Relaxed structures from a DFT study of B on Si's site at the C core of the basal 90° Shockley partial in SiC (P63mc)

They can include metastable forms and reference structures, such as a clean host or a free molecule. Learned potentials proposed many of the starting structures, and made any amorphous part.

The defect in the dipole's cell (BC448Si447, charge -1), relaxed in r2SCAN:
896
Lattice="19.5527 -20.1928 -1.5565 17.7566 20.1928 1.5522 0 0 12.3107" pbc="T T T"
Si 8.926 -2.385 -0.154
C 8.88 -5.494 -0.055
C 17.581 -17.965 -0.014
Si 19.374 -17.344 -0.01
C 19.456 -15.449 -0.011
Si 15.94 -14.795 -0.011
Si 21.246 -14.827 -0.012
C 15.969 -12.904 -0.011
C 21.284 -12.922 -0.014
Si 14.205 -12.274 -0.011
Si 19.513 -12.289 -0.012
Si 24.854 -12.314 -0.021
C 14.203 -10.401 -0.012
C 19.52 -10.396 -0.012
C 24.865 -10.399 -0.015
Si 12.426 -9.787 -0.013
Si 17.741 -9.765 -0.011
Si 23.084 -9.757 -0.012
Si 28.434 -9.762 -0.016
C 12.409 -7.915 -0.018
C 17.719 -7.872 -0.01
C 23.075 -7.845 -0.01
C 28.443 -7.831 -0.009
Si 8.876 -7.34 -0.03
Si 14.166 -7.28 -0.011
Si 19.488 -7.241 -0.009
Si 24.858 -7.199 -0.009
Si 30.237 -7.206 -0.017
C 14.125 -5.404 -0.008
C 19.434 -5.351 -0.008
C 24.829 -5.286 -0.003
C 30.263 -5.288 -0.021
Si 10.63 -4.881 -0.014
Si 5.427 -4.764 0.004
Si 15.868 -4.747 -0.006
Si 21.199 -4.707 -0.009
Si 32.085 -4.689 -0.012
Si 26.619 -4.619 0.031
C 10.624 -3.051 0.003
C 15.767 -2.856 0.001
C 21.083 -2.811 -0.011
C 32.166 -2.783 -0.017
Si 13.977 -2.253 0.005
Si 3.844 -2.241 0.038
Si 19.262 -2.198 -0.005
Si 24.641 -2.116 0.012
Si 30.378 -2.108 -0.029
C 13.778 -0.365 0.028
C 19.053 -0.312 -0.003
C 36.014 -0.303 -0.006
C 5.559 -2.883 0.087
C 26.564 -2.684 0.091
C 4.057 -0.346 0.071
Si 5.946 0.187 0.15
Si 11.979 0.227 0.073
Si 27.17 0.537 0.371
Si 9.385 0.193 1.204
C 7.946 -2.985 1.361
Si 25.078 0.534 1.404
C 8.969 2.093 1.413
C 20.234 -17.98 1.532
C 22.121 -15.468 1.528
C 16.807 -15.432 1.527
Si 23.923 -14.858 1.519
Si 18.586 -14.809 1.527
C 13.325 -12.882 1.528
C 18.623 -12.912 1.526
C 23.954 -12.942 1.52
Si 16.856 -12.281 1.526
Si 22.18 -12.298 1.525
C 11.547 -10.409 1.527
C 16.859 -10.397 1.527
C 22.191 -10.396 1.526
C 27.54 -10.409 1.522
Si 9.769 -9.803 1.524
Si 15.082 -9.775 1.527
Si 20.408 -9.763 1.528
Si 25.761 -9.756 1.524
C 9.762 -7.94 1.512
C 15.061 -7.892 1.526
C 20.39 -7.862 1.529
C 25.762 -7.832 1.529
Si 11.524 -7.321 1.526
Si 16.821 -7.255 1.529
Si 22.166 -7.226 1.529
Si 27.55 -7.189 1.534
C 6.255 -5.468 1.516
C 11.504 -5.462 1.53
C 16.769 -5.37 1.532
C 22.117 -5.331 1.531
C 27.558 -5.268 1.547
Si 7.998 -4.834 1.456
Si 13.233 -4.784 1.53
Si 18.523 -4.726 1.532
Si 23.891 -4.676 1.533
Si 29.387 -4.656 1.533
C 2.894 -2.869 1.541
C 13.157 -2.894 1.542
C 18.408 -2.833 1.534
C 23.774 -2.782 1.536
C 29.456 -2.759 1.533
B 6.402 -2.352 1.527
Si 11.377 -2.31 1.529
Si 16.603 -2.216 1.541
Si 21.936 -2.175 1.533
Si 33.123 -2.173 1.527
C 21.691 -0.293 1.53
C 33.363 -0.28 1.5
Si 19.891 0.328 1.54
Si 35.167 0.335 1.524
Si 29.928 0.395 1.524
C 3.356 2.192 1.55
C 14.381 2.179 1.55
C 19.724 2.22 1.542
Si 5.19 2.78 1.54
Si 10.748 2.752 1.514
Si 16.151 2.822 1.545
Si 21.468 2.866 1.54
Si 31.859 2.894 1.544
C 5.251 4.691 1.534
C 10.688 4.659 1.53
C 16.068 4.713 1.542
C 21.396 4.749 1.545
C 31.921 4.78 1.543
Si 7.057 5.302 1.507
Si 12.468 5.314 1.539
Si 17.837 5.356 1.543
Si 28.426 5.459 1.548
C 7.078 7.228 1.526
C 12.444 7.227 1.54
C 17.799 7.251 1.543
C 23.119 7.283 1.547
C 28.425 7.323 1.543
Si 10.655 7.853 1.537
Si 16.014 7.871 1.543
Si 21.342 7.89 1.544
Si 26.65 7.918 1.548
C 10.659 9.773 1.541
C 16.009 9.766 1.544
C 21.33 9.766 1.542
C 26.643 9.777 1.539
Si 14.232 10.403 1.543
Si 19.561 10.401 1.544
Si 24.866 10.388 1.54
C 14.254 12.31 1.546
C 19.577 12.291 1.545
C 24.865 12.251 1.536
Si 16.045 12.932 1.547
Si 21.356 12.912 1.544
C 16.1 14.825 1.549
C 21.402 14.791 1.546
Si 27.663 -2.093 1.608
C 11.146 -0.419 1.593
C 1.348 -0.316 1.55
C 16.388 -0.33 1.558
Si 3.161 0.296 1.566
Si 14.564 0.285 1.583
C 30.083 2.288 1.558
C 24.91 2.386 1.552
Si 26.662 2.992 1.602
C 26.665 4.846 1.574
Si 23.146 5.405 1.551
Si 17.9 15.452 1.55
C 18.011 17.347 1.556
Si 16.266 17.994 1.552
C 6.722 -0.652 1.749
C 28.157 -0.239 1.737
C 8.252 -0.543 2.461
Si 8.757 -2.365 2.88
Si 8.876 -7.328 3.042
C 8.869 -5.471 3.014
Si 5.428 -4.774 3.042
Si 10.604 -4.825 3.047
C 5.564 -2.903 2.972
C 10.549 -2.935 3.05
Si 24.682 -2.12 3.044
C 24.409 -0.237 3.001
C 30.821 -0.249 3.015
Si 22.552 0.36 3.049
Si 7.941 2.708 2.968
C 7.955 4.638 3.024
C 17.576 -17.964 3.065
Si 19.371 -17.343 3.068
C 19.453 -15.448 3.066
Si 15.95 -14.782 3.067
Si 21.244 -14.826 3.065
C 15.976 -12.897 3.067
C 21.282 -12.921 3.064
Si 14.207 -12.276 3.068
Si 19.511 -12.289 3.066
Si 24.856 -12.316 3.057
C 14.205 -10.403 3.067
C 19.519 -10.396 3.067
C 24.867 -10.401 3.063
Si 12.429 -9.792 3.064
Si 17.74 -9.767 3.067
Si 23.085 -9.758 3.065
Si 28.434 -9.761 3.064
C 12.415 -7.925 3.06
C 17.718 -7.874 3.068
C 23.076 -7.846 3.068
C 28.443 -7.831 3.074
Si 14.169 -7.281 3.063
Si 19.487 -7.242 3.068
Si 24.859 -7.201 3.068
Si 30.237 -7.206 3.075
C 14.129 -5.405 3.064
C 19.432 -5.352 3.071
C 24.831 -5.29 3.069
C 30.264 -5.289 3.084
Si 15.868 -4.745 3.071
Si 21.197 -4.708 3.07
Si 32.092 -4.697 3.074
Si 26.622 -4.621 3.075
C 15.764 -2.852 3.078
C 21.077 -2.816 3.071
C 32.186 -2.802 3.079
C 26.572 -2.688 3.079
Si 3.841 -2.254 3.052
Si 13.969 -2.247 3.084
Si 19.259 -2.199 3.074
Si 30.416 -2.112 3.07
C 3.974 -0.351 3.107
C 13.695 -0.365 3.139
C 19.044 -0.315 3.073
C 36.004 -0.302 3.075
Si 5.779 0.193 3.118
Si 0.511 0.319 3.092
Si 17.243 0.311 3.085
Si 32.567 0.361 3.052
C 6.077 2.109 3.057
C 11.662 2.121 3.085
C 17.069 2.205 3.082
C 22.354 2.246 3.081
C 32.711 2.255 3.076
C 27.527 2.377 3.149
Si 2.493 2.826 3.091
Si 13.449 2.781 3.089
Si 18.823 2.844 3.079
Si 24.07 2.93 3.101
Si 34.488 2.87 3.076
Si 29.277 2.999 3.093
C 13.377 4.682 3.08
C 18.741 4.731 3.081
C 24.03 4.8 3.101
C 29.3 4.851 3.083
Si 9.757 5.275 3.064
Si 15.156 5.335 3.082
Si 20.5 5.375 3.083
Si 25.782 5.446 3.107
Si 31.07 5.437 3.082
C 9.758 7.207 3.074
C 15.123 7.239 3.082
C 20.463 7.263 3.083
C 25.769 7.311 3.091
Si 7.978 7.86 3.068
Si 13.333 7.86 3.081
Si 18.684 7.881 3.082
Si 23.993 7.906 3.086
Si 29.309 7.921 3.082
C 13.333 9.768 3.083
C 18.674 9.767 3.082
C 23.983 9.77 3.08
Si 11.555 10.419 3.081
Si 16.902 10.402 3.082
Si 22.212 10.395 3.081
C 11.57 12.344 3.085
C 16.922 12.299 3.084
C 22.218 12.27 3.08
Si 18.706 12.923 3.084
Si 23.99 12.875 3.074
Si 13.37 12.952 3.084
C 18.759 14.81 3.087
C 13.415 14.852 3.085
Si 20.549 15.436 3.085
Si 15.228 15.468 3.087
C 15.333 17.366 3.088
Si 18.926 17.98 3.095
Si 11.811 0.219 3.187
Si 27.877 0.564 3.444
Si 8.329 0.198 4.279
C 8.059 -3.007 4.497
Si 29.972 0.54 4.473
C 8.796 2.077 4.499
C 20.233 -17.979 4.606
C 22.121 -15.466 4.602
C 16.805 -15.434 4.606
Si 23.923 -14.857 4.593
Si 18.586 -14.811 4.606
C 13.322 -12.889 4.607
C 18.623 -12.913 4.605
C 23.954 -12.942 4.595
Si 16.856 -12.281 4.607
Si 22.18 -12.298 4.601
C 11.548 -10.409 4.603
C 16.858 -10.397 4.607
C 22.191 -10.396 4.604
C 27.539 -10.41 4.599
Si 9.77 -9.803 4.598
Si 15.082 -9.773 4.605
Si 20.409 -9.762 4.605
Si 25.761 -9.756 4.602
C 9.762 -7.941 4.582
C 15.06 -7.89 4.604
C 20.392 -7.86 4.607
C 25.761 -7.831 4.607
Si 11.523 -7.318 4.589
Si 16.82 -7.255 4.606
Si 22.169 -7.224 4.607
Si 27.545 -7.179 4.613
C 6.255 -5.454 4.59
C 11.502 -5.456 4.58
C 16.768 -5.37 4.609
C 22.124 -5.325 4.608
C 27.535 -5.244 4.625
Si 8.018 -4.861 4.554
Si 13.239 -4.796 4.602
Si 18.522 -4.726 4.61
Si 23.902 -4.669 4.607
Si 29.341 -4.605 4.609
C 2.915 -2.863 4.607
C 13.171 -2.916 4.611
C 18.407 -2.833 4.613
C 23.808 -2.767 4.599
C 29.339 -2.63 4.605
Si 11.396 -2.365 4.618
Si 6.374 -2.307 4.563
Si 16.605 -2.217 4.617
Si 21.947 -2.173 4.603
Si 33.134 -2.174 4.609
C 1.365 -0.318 4.64
C 16.402 -0.331 4.624
C 21.691 -0.293 4.58
C 33.364 -0.282 4.607
Si 14.59 0.286 4.64
Si 19.889 0.328 4.602
Si 35.165 0.336 4.617
Si 25.118 0.387 4.6
C 3.371 2.185 4.632
C 14.397 2.181 4.623
C 19.719 2.22 4.617
C 24.958 2.285 4.633
C 30.142 2.391 4.622
Si 10.678 2.68 4.597
Si 5.21 2.764 4.618
Si 16.159 2.824 4.621
Si 21.461 2.865 4.617
Si 31.893 2.937 4.618
C 10.655 4.619 4.609
C 5.259 4.679 4.611
C 16.072 4.714 4.619
C 21.393 4.751 4.621
C 26.662 4.833 4.649
C 31.941 4.809 4.619
Si 7.064 5.288 4.585
Si 12.451 5.294 4.616
Si 17.84 5.357 4.62
Si 23.14 5.418 4.627
Si 28.425 5.448 4.631
C 7.081 7.22 4.603
C 12.436 7.216 4.617
C 17.8 7.252 4.62
C 23.115 7.29 4.625
C 28.425 7.316 4.623
Si 10.652 7.853 4.614
Si 16.015 7.872 4.62
Si 21.34 7.893 4.622
Si 26.65 7.917 4.627
C 10.659 9.773 4.618
C 16.009 9.766 4.621
C 21.328 9.767 4.62
C 26.643 9.775 4.616
Si 14.232 10.405 4.62
Si 19.56 10.402 4.621
Si 24.868 10.389 4.618
C 14.254 12.312 4.623
C 19.576 12.29 4.622
C 24.866 12.255 4.612
Si 16.045 12.932 4.623
Si 21.354 12.91 4.619
C 16.1 14.826 4.625
C 21.401 14.788 4.619
Si 17.9 15.453 4.625
C 18.01 17.35 4.631
Si 16.262 17.995 4.629
Si 27.381 -2.064 4.674
C 6.593 -0.409 4.686
Si 3.19 0.291 4.66
Si 26.668 2.973 4.676
C 11.019 -0.533 4.834
C 26.894 -0.233 4.799
C 9.478 -0.552 5.511
Si 8.966 -2.385 5.967
C 17.581 -17.965 6.141
Si 19.375 -17.345 6.146
C 19.456 -15.45 6.144
Si 15.94 -14.795 6.144
Si 21.247 -14.827 6.143
C 15.969 -12.904 6.144
C 21.284 -12.922 6.142
Si 14.205 -12.273 6.144
Si 19.513 -12.289 6.143
Si 24.854 -12.314 6.135
C 14.203 -10.4 6.143
C 19.52 -10.396 6.144
C 24.865 -10.4 6.141
Si 12.426 -9.787 6.142
Si 17.741 -9.765 6.144
Si 23.084 -9.758 6.143
Si 28.434 -9.762 6.139
C 12.408 -7.915 6.137
C 17.718 -7.872 6.145
C 23.075 -7.845 6.146
C 28.443 -7.831 6.146
Si 8.88 -7.348 6.12
Si 14.166 -7.28 6.143
Si 19.487 -7.241 6.146
Si 24.858 -7.199 6.147
Si 30.237 -7.206 6.138
C 8.887 -5.503 6.093
C 14.125 -5.404 6.146
C 19.434 -5.351 6.148
C 30.263 -5.288 6.135
Si 10.638 -4.884 6.136
Si 5.413 -4.807 6.129
Si 15.868 -4.747 6.149
Si 21.199 -4.707 6.147
Si 32.086 -4.689 6.144
C 10.648 -3.054 6.146
C 5.497 -2.925 6.124
C 21.083 -2.811 6.145
C 32.167 -2.783 6.139
Si 30.379 -2.108 6.127
C 24.232 -0.262 6.104
C 36.015 -0.304 6.149
C 30.644 -0.216 6.079
Si 22.488 0.35 6.129
Si 32.5 0.371 6.125
C 11.688 2.121 6.141
Si 7.953 2.716 6.086
C 7.959 4.643 6.124
Si 9.758 5.28 6.143
Si 7.978 7.86 6.145
Si 23.99 12.878 6.148
C 24.829 -5.286 6.152
Si 26.619 -4.619 6.186
C 15.767 -2.856 6.155
C 26.564 -2.684 6.247
Si 13.978 -2.254 6.157
Si 3.8 -2.241 6.159
Si 19.261 -2.198 6.15
Si 24.641 -2.116 6.167
C 13.781 -0.366 6.182
C 4.057 -0.347 6.225
C 19.053 -0.312 6.153
Si 11.985 0.227 6.225
Si 0.507 0.319 6.165
Si 17.237 0.311 6.166
C 6.101 2.135 6.181
C 17.067 2.204 6.163
C 22.345 2.246 6.152
C 32.7 2.257 6.155
C 27.514 2.354 6.228
Si 2.491 2.829 6.164
Si 13.462 2.793 6.152
Si 18.823 2.841 6.159
Si 24.065 2.934 6.155
Si 29.269 2.947 6.176
Si 34.484 2.867 6.158
C 13.382 4.688 6.155
C 18.741 4.729 6.159
C 24.027 4.803 6.159
C 29.293 4.82 6.169
Si 15.159 5.338 6.156
Si 20.5 5.374 6.161
Si 25.782 5.444 6.181
Si 31.063 5.426 6.16
C 9.759 7.21 6.151
C 15.124 7.241 6.158
C 20.464 7.262 6.161
C 25.769 7.31 6.168
Si 13.335 7.859 6.155
Si 18.684 7.88 6.16
Si 23.993 7.906 6.163
Si 29.309 7.922 6.16
C 13.335 9.766 6.158
C 18.674 9.766 6.16
C 23.983 9.77 6.158
Si 11.557 10.414 6.158
Si 16.901 10.401 6.16
Si 22.212 10.395 6.158
C 11.576 12.332 6.163
C 16.922 12.299 6.162
C 22.218 12.272 6.157
Si 13.372 12.949 6.164
Si 18.706 12.923 6.161
C 13.421 14.848 6.167
C 18.761 14.811 6.163
Si 20.553 15.436 6.157
Si 15.231 15.467 6.166
C 15.34 17.365 6.169
Si 18.935 17.978 6.167
Si 5.936 0.233 6.272
Si 27.17 0.537 6.527
Si 9.4 0.201 7.353
C 8.072 -3.027 7.518
Si 8.027 -4.873 7.613
Si 25.078 0.534 7.559
C 8.968 2.095 7.566
C 20.235 -17.981 7.688
C 22.121 -15.468 7.684
C 16.807 -15.432 7.682
Si 23.923 -14.858 7.677
Si 18.586 -14.809 7.682
C 13.325 -12.882 7.683
C 18.623 -12.912 7.682
C 23.955 -12.942 7.676
Si 16.856 -12.281 7.682
Si 22.18 -12.298 7.68
C 11.547 -10.409 7.682
C 16.858 -10.397 7.682
C 22.191 -10.396 7.682
C 27.54 -10.409 7.677
Si 9.77 -9.804 7.679
Si 15.082 -9.774 7.682
Si 20.408 -9.763 7.683
Si 25.761 -9.756 7.68
C 9.762 -7.941 7.667
C 15.06 -7.892 7.681
C 20.39 -7.862 7.685
C 25.762 -7.832 7.684
Si 11.525 -7.321 7.682
Si 16.82 -7.255 7.684
Si 22.166 -7.226 7.685
Si 27.55 -7.189 7.69
C 6.255 -5.452 7.672
C 11.505 -5.462 7.685
C 16.768 -5.37 7.687
C 22.117 -5.331 7.687
C 27.558 -5.268 7.702
Si 13.235 -4.785 7.685
Si 18.522 -4.726 7.687
Si 23.891 -4.676 7.689
Si 29.387 -4.656 7.688
C 2.897 -2.87 7.696
C 13.163 -2.895 7.697
C 18.407 -2.833 7.69
C 23.774 -2.782 7.691
C 29.456 -2.759 7.688
Si 6.372 -2.36 7.681
Si 11.388 -2.311 7.682
Si 16.602 -2.216 7.697
Si 21.936 -2.175 7.688
Si 33.125 -2.174 7.682
C 11.152 -0.421 7.747
C 1.349 -0.317 7.706
C 16.388 -0.331 7.714
C 21.691 -0.293 7.686
C 33.364 -0.28 7.656
Si 3.159 0.298 7.722
Si 14.564 0.284 7.739
Si 19.891 0.328 7.696
Si 35.168 0.335 7.679
Si 29.928 0.395 7.679
C 3.356 2.192 7.705
C 14.381 2.178 7.705
C 19.724 2.221 7.697
C 30.083 2.288 7.714
C 24.91 2.386 7.707
Si 5.186 2.789 7.697
Si 10.75 2.754 7.669
Si 16.151 2.821 7.701
Si 21.468 2.866 7.695
Si 31.859 2.894 7.699
C 5.251 4.694 7.689
C 10.688 4.66 7.685
C 16.067 4.713 7.697
C 21.396 4.749 7.7
C 26.665 4.847 7.729
C 31.921 4.78 7.698
Si 7.058 5.303 7.662
Si 12.468 5.315 7.694
Si 17.837 5.356 7.698
Si 23.146 5.405 7.707
Si 28.425 5.459 7.704
C 7.078 7.229 7.681
C 12.444 7.227 7.695
C 17.799 7.251 7.698
C 23.119 7.283 7.703
C 28.425 7.323 7.698
Si 10.655 7.853 7.692
Si 16.014 7.871 7.698
Si 21.342 7.89 7.7
Si 26.65 7.919 7.703
C 10.659 9.773 7.696
C 16.009 9.766 7.699
C 21.33 9.766 7.698
C 26.642 9.778 7.694
Si 14.232 10.403 7.699
Si 19.56 10.399 7.698
Si 24.866 10.389 7.695
C 14.254 12.31 7.702
C 19.574 12.288 7.7
C 24.863 12.254 7.689
Si 16.045 12.931 7.701
Si 21.35 12.904 7.696
C 16.101 14.825 7.704
C 21.392 14.782 7.697
Si 17.902 15.452 7.703
C 18.017 17.347 7.707
Si 16.268 17.994 7.705
Si 27.663 -2.093 7.763
Si 26.662 2.992 7.758
C 6.745 -0.524 7.911
C 28.157 -0.239 7.893
C 8.276 -0.526 8.626
Si 8.8 -2.357 9.065
Si 7.941 2.713 9.127
C 17.576 -17.964 9.221
Si 19.371 -17.343 9.224
C 19.453 -15.448 9.222
Si 15.95 -14.782 9.222
Si 21.244 -14.826 9.221
C 15.976 -12.897 9.222
C 21.282 -12.921 9.219
Si 14.207 -12.276 9.224
Si 19.511 -12.289 9.221
Si 24.856 -12.316 9.213
C 14.205 -10.403 9.222
C 19.519 -10.396 9.222
C 24.867 -10.4 9.218
Si 12.429 -9.792 9.22
Si 17.74 -9.766 9.222
Si 23.085 -9.758 9.221
Si 28.434 -9.761 9.219
C 12.414 -7.924 9.216
C 17.717 -7.874 9.223
C 23.076 -7.846 9.223
C 28.443 -7.831 9.229
Si 8.879 -7.334 9.203
Si 14.168 -7.281 9.219
Si 19.486 -7.242 9.224
Si 24.859 -7.201 9.223
Si 30.237 -7.206 9.231
C 8.876 -5.478 9.177
C 14.128 -5.404 9.221
C 19.432 -5.352 9.226
C 24.831 -5.29 9.224
C 30.265 -5.289 9.239
Si 5.413 -4.812 9.227
Si 10.612 -4.828 9.206
Si 15.868 -4.745 9.227
Si 21.196 -4.708 9.225
Si 32.092 -4.696 9.229
Si 26.622 -4.621 9.231
C 5.503 -2.938 9.242
C 10.57 -2.935 9.212
C 15.763 -2.852 9.235
C 21.077 -2.816 9.226
C 32.187 -2.802 9.233
C 26.572 -2.688 9.234
Si 3.795 -2.25 9.242
Si 13.967 -2.248 9.244
Si 19.258 -2.199 9.23
Si 24.682 -2.12 9.2
Si 30.417 -2.112 9.225
C 19.043 -0.315 9.228
C 36.005 -0.302 9.23
C 24.409 -0.237 9.156
C 30.822 -0.249 9.17
Si 0.511 0.318 9.249
Si 17.242 0.311 9.241
Si 22.552 0.36 9.205
Si 32.567 0.36 9.207
C 6.071 2.127 9.221
C 11.661 2.12 9.241
C 17.069 2.205 9.237
C 22.354 2.246 9.237
C 32.712 2.255 9.232
Si 2.494 2.825 9.248
Si 13.449 2.781 9.245
Si 18.823 2.844 9.234
Si 34.488 2.87 9.231
Si 29.277 2.999 9.248
C 7.955 4.641 9.18
C 13.377 4.681 9.235
C 18.741 4.731 9.236
C 29.3 4.851 9.238
Si 9.758 5.277 9.22
Si 15.156 5.335 9.237
Si 20.5 5.375 9.238
Si 31.07 5.437 9.237
C 9.759 7.208 9.23
C 15.123 7.239 9.237
C 20.464 7.263 9.238
C 25.769 7.312 9.247
Si 7.978 7.86 9.224
Si 13.334 7.861 9.237
Si 18.684 7.88 9.237
Si 23.994 7.907 9.241
Si 29.309 7.921 9.238
C 13.333 9.768 9.238
C 18.674 9.766 9.237
C 23.983 9.772 9.236
Si 11.555 10.419 9.236
Si 16.901 10.401 9.238
Si 22.212 10.395 9.236
C 11.571 12.344 9.24
C 16.921 12.298 9.24
C 22.217 12.272 9.236
Si 18.704 12.921 9.24
Si 23.99 12.875 9.229
Si 13.37 12.952 9.239
C 18.758 14.809 9.242
C 13.416 14.852 9.24
Si 20.547 15.43 9.24
Si 15.23 15.468 9.242
C 15.336 17.366 9.244
Si 18.923 17.978 9.25
C 3.975 -0.351 9.265
C 13.695 -0.365 9.296
Si 5.77 0.231 9.305
Si 11.812 0.217 9.345
C 27.527 2.377 9.304
Si 24.07 2.93 9.257
C 24.03 4.801 9.256
Si 25.782 5.447 9.263
Si 27.877 0.564 9.599
Si 8.332 0.208 10.451
C 8.058 -3.003 10.65
Si 29.972 0.54 10.628
C 9.762 -7.941 10.743
Si 11.522 -7.317 10.747
C 11.501 -5.454 10.741
Si 8.018 -4.859 10.715
C 21.691 -0.293 10.735
C 8.797 2.081 10.657
Si 7.064 5.289 10.743
C 20.233 -17.979 10.761
C 22.12 -15.466 10.758
C 16.805 -15.434 10.761
Si 23.922 -14.856 10.752
Si 18.585 -14.811 10.762
C 13.322 -12.889 10.762
C 18.623 -12.913 10.761
C 23.954 -12.941 10.752
Si 16.856 -12.281 10.762
Si 22.179 -12.298 10.757
C 11.548 -10.409 10.759
C 16.858 -10.397 10.762
C 22.191 -10.395 10.759
C 27.539 -10.41 10.754
Si 9.77 -9.803 10.756
Si 15.082 -9.773 10.761
Si 20.409 -9.762 10.761
Si 25.761 -9.756 10.758
C 15.06 -7.89 10.76
C 20.392 -7.86 10.762
C 25.761 -7.83 10.763
Si 16.82 -7.255 10.762
Si 22.169 -7.224 10.762
Si 27.545 -7.179 10.768
C 6.255 -5.451 10.762
C 16.768 -5.37 10.765
C 22.124 -5.325 10.764
C 27.535 -5.244 10.781
Si 13.239 -4.795 10.761
Si 18.522 -4.726 10.765
Si 23.902 -4.669 10.762
Si 29.341 -4.605 10.764
C 2.914 -2.863 10.79
C 13.167 -2.916 10.773
C 18.407 -2.833 10.768
C 23.808 -2.766 10.754
C 29.339 -2.63 10.76
Si 11.391 -2.365 10.791
Si 6.375 -2.304 10.812
Si 16.604 -2.217 10.773
Si 21.947 -2.173 10.758
Si 33.134 -2.174 10.764
Si 27.381 -2.064 10.829
C 6.594 -0.405 10.842
C 1.365 -0.318 10.796
C 16.402 -0.331 10.78
C 33.364 -0.282 10.762
Si 3.189 0.291 10.828
Si 14.589 0.286 10.797
Si 19.889 0.328 10.757
Si 35.165 0.336 10.772
Si 25.118 0.387 10.755
C 3.371 2.185 10.79
C 14.396 2.181 10.778
C 19.719 2.22 10.772
C 24.958 2.285 10.788
C 30.142 2.391 10.777
Si 10.678 2.681 10.754
Si 5.21 2.766 10.789
Si 16.159 2.824 10.776
Si 21.461 2.866 10.773
Si 31.893 2.937 10.773
Si 26.668 2.973 10.831
C 10.655 4.62 10.765
C 5.259 4.68 10.771
C 16.072 4.714 10.775
C 21.393 4.751 10.776
C 26.662 4.833 10.805
C 31.941 4.809 10.774
Si 12.451 5.295 10.771
Si 17.84 5.357 10.775
Si 23.14 5.418 10.783
Si 28.425 5.449 10.787
C 7.081 7.22 10.759
C 12.436 7.216 10.773
C 17.8 7.252 10.776
C 23.115 7.291 10.78
C 28.425 7.316 10.779
Si 10.652 7.853 10.769
Si 16.015 7.872 10.775
Si 21.34 7.893 10.777
Si 26.65 7.918 10.782
C 10.659 9.773 10.774
C 16.009 9.766 10.776
C 21.328 9.768 10.776
C 26.642 9.777 10.772
Si 14.232 10.406 10.776
Si 19.559 10.4 10.777
Si 24.867 10.391 10.774
C 14.254 12.313 10.778
C 19.573 12.288 10.778
C 24.864 12.259 10.77
Si 16.045 12.932 10.779
Si 21.35 12.903 10.777
C 16.101 14.826 10.781
C 21.392 14.78 10.778
Si 17.901 15.453 10.783
C 18.015 17.35 10.791
Si 16.265 17.994 10.786
C 11.014 -0.534 10.993
C 26.894 -0.233 10.954
C 9.473 -0.554 11.673
C 30.644 -0.216 12.235
Si 7.949 2.712 12.247
C 24.232 -0.262 12.259
Si 0.506 0.32 12.323
Si 17.237 0.311 12.321
Si 22.488 0.35 12.285
Si 32.5 0.371 12.28
C 6.106 2.118 12.343
C 11.688 2.122 12.296
C 17.067 2.204 12.318
C 22.345 2.246 12.307
C 32.699 2.257 12.31
Si 2.49 2.829 12.322
Si 13.461 2.793 12.308
Si 18.823 2.841 12.314
Si 24.065 2.934 12.31
Si 29.269 2.947 12.331
Si 34.484 2.867 12.313
C 7.958 4.642 12.28
C 13.382 4.689 12.31
C 18.741 4.729 12.315
C 24.027 4.802 12.314
C 29.293 4.82 12.324
Si 9.758 5.279 12.299
Si 15.159 5.339 12.312
Si 20.5 5.374 12.316
Si 25.782 5.444 12.336
Si 31.063 5.426 12.315
C 9.759 7.21 12.307
C 15.124 7.241 12.313
C 20.464 7.262 12.316
C 25.769 7.31 12.323
Si 7.978 7.86 12.301
Si 13.335 7.859 12.311
Si 18.684 7.88 12.316
Si 23.993 7.906 12.319
Si 29.309 7.923 12.315
C 13.335 9.766 12.313
C 18.674 9.767 12.316
C 23.983 9.77 12.313
Si 11.557 10.414 12.314
Si 16.901 10.401 12.316
Si 22.212 10.396 12.315
C 11.576 12.332 12.318
C 16.922 12.299 12.318
C 22.218 12.273 12.314
Si 13.372 12.949 12.319
Si 18.706 12.923 12.318
Si 23.99 12.88 12.314
C 13.421 14.848 12.322
C 18.761 14.812 12.32
Si 20.553 15.437 12.325
Si 15.231 15.467 12.321
C 15.34 17.365 12.324
Si 18.935 17.978 12.337
C 27.515 2.354 12.383
